Relaxed structures from a DFT study of a free-standing 0.65 nm diameter [111] nanowire of NiAl (Pm-3m); 14 atoms per repeat

They can include metastable forms, forms that only their symmetry keeps from distorting, and reference structures, such as a clean host or a free molecule. Many lattices were held, and may come from another functional.

A wire (7 Al and 7 Ni atoms), relaxed in PBEsol:
14
Lattice="4.9564 0 0 0 15.7 0 0 -7.85 13.5966" pbc="T F F"
Al 4.137 2.765 4.789
Al 0.82 5.085 4.789
Ni 1.682 2.84 4.919
Ni 3.274 5.01 4.919
Al 0.82 1.605 6.798
Ni 3.274 1.755 6.798
Ni 0 3.925 6.798
Al 2.478 3.925 6.798
Ni 1.682 6.095 6.798
Al 4.137 6.245 6.798
Ni 1.682 2.84 8.677
Ni 3.274 5.01 8.677
Al 4.137 2.765 8.808
Al 0.82 5.085 8.808

A wire (7 Al and 7 Ni atoms), relaxed in r2SCAN:
14
Lattice="4.9564 0 0 0 15.7 0 0 -7.85 13.5966" pbc="T F F"
Al 4.136 2.77 4.798
Al 0.821 5.08 4.798
Ni 1.685 2.838 4.916
Ni 3.272 5.012 4.916
Al 0.821 1.615 6.798
Ni 3.272 1.752 6.798
Ni 0 3.925 6.798
Al 2.478 3.925 6.798
Ni 1.685 6.098 6.798
Al 4.135 6.235 6.798
Ni 1.685 2.838 8.68
Ni 3.272 5.012 8.681
Al 4.135 2.77 8.798
Al 0.821 5.08 8.798
